Relaxed crystal structures

DyCu2Al3 (P6/mmm), relaxed in r2SCAN:
{"group": "P6/mmm", "cell": {"a": 5.298, "c": 4.031}, "sites": [["Dy", "1a", 0, 0, 0], ["Cu", "2c", "1/3", "2/3", 0], ["Al", "3g", 0.5, 0, 0.5]]}

DyCu2Ga3 (P6/mmm), relaxed in r2SCAN:
{"group": "P6/mmm", "cell": {"a": 5.247, "c": 4.04}, "sites": [["Dy", "1a", 0, 0, 0], ["Cu", "2c", "1/3", "2/3", 0], ["Ga", "3g", 0.5, 0, 0.5]]}

DyMg2Rh3 (P-3m1), relaxed in r2SCAN:
{"group": "P-3m1", "cell": {"a": 4.526, "c": 5.531}, "sites": [["Dy", "1a", 0, 0, 0], ["Rh", "1b", 0, 0, 0.5], ["Mg", "2d", "1/3", "2/3", 0.3446], ["Rh", "2d", "1/3", "2/3", 0.825]]}

DyMg2Rh3 (P4/mmm), relaxed in r2SCAN:
{"group": "P4/mmm", "cell": {"a": 3.236, "c": 9.38}, "sites": [["Dy", "1a", 0, 0, 0], ["Mg", "2g", 0, 0, 0.3452], ["Rh", "2h", 0.5, 0.5, 0.1816], ["Rh", "1d", 0.5, 0.5, 0.5]]}

DyMg2Rh3 (P-3m1), relaxed in PBEsol:
{"group": "P-3m1", "cell": {"a": 4.502, "c": 5.503}, "sites": [["Dy", "1a", 0, 0, 0], ["Rh", "1b", 0, 0, 0.5], ["Mg", "2d", "1/3", "2/3", 0.3431], ["Rh", "2d", "1/3", "2/3", 0.8256]]}

DyMg2Ir3 (P-3m1), relaxed in PBEsol:
{"group": "P-3m1", "cell": {"a": 4.51, "c": 5.528}, "sites": [["Dy", "1a", 0, 0, 0], ["Ir", "1b", 0, 0, 0.5], ["Mg", "2d", "1/3", "2/3", 0.3371], ["Ir", "2d", "1/3", "2/3", 0.82]]}

Li2DyRhPt2 (P-3m1), relaxed in PBEsol:
{"group": "P-3m1", "cell": {"a": 4.392, "c": 5.425}, "sites": [["Dy", "1a", 0, 0, 0], ["Rh", "1b", 0, 0, 0.5], ["Li", "2d", "1/3", "2/3", 0.3108], ["Pt", "2d", "1/3", "2/3", 0.7667]]}

DyMg2Rh3 (I4/mmm), relaxed in r2SCAN:
{"group": "I4/mmm", "cell": {"a": 4.529, "c": 19.138}, "sites": [["Dy", "4e", 0, 0, 0.3351], ["Mg", "2a", 0, 0, 0], ["Mg", "2b", 0, 0, 0.5], ["Mg", "4e", 0, 0, 0.1612], ["Rh", "4d", 0, 0.5, 0.25], ["Rh", "8g", 0, 0.5, 0.0791]]}

Dy2HfRu3 (P4/mmm), relaxed in PBEsol:
{"group": "P4/mmm", "cell": {"a": 3.282, "c": 9.968}, "sites": [["Hf", "1a", 0, 0, 0], ["Dy", "2g", 0, 0, 0.3311], ["Ru", "2h", 0.5, 0.5, 0.1532], ["Ru", "1d", 0.5, 0.5, 0.5]]}

DyScHfRu3 (P4mm), relaxed in PBEsol:
{"group": "P4mm", "cell": {"a": 3.231, "c": 9.756}, "sites": [["Dy", "1a", 0, 0, 0], ["Sc", "1a", 0, 0, 0.3331], ["Hf", "1a", 0, 0, 0.6581], ["Ru", "1b", 0.5, 0.5, 0.1757], ["Ru", "1b", 0.5, 0.5, 0.4998], ["Ru", "1b", 0.5, 0.5, 0.8168]]}

DySc2Ru2Ir (P4/mmm), relaxed in r2SCAN:
{"group": "P4/mmm", "cell": {"a": 3.253, "c": 9.789}, "sites": [["Dy", "1a", 0, 0, 0], ["Sc", "2g", 0, 0, 0.3356], ["Ru", "2h", 0.5, 0.5, 0.178], ["Ir", "1d", 0.5, 0.5, 0.5]]}
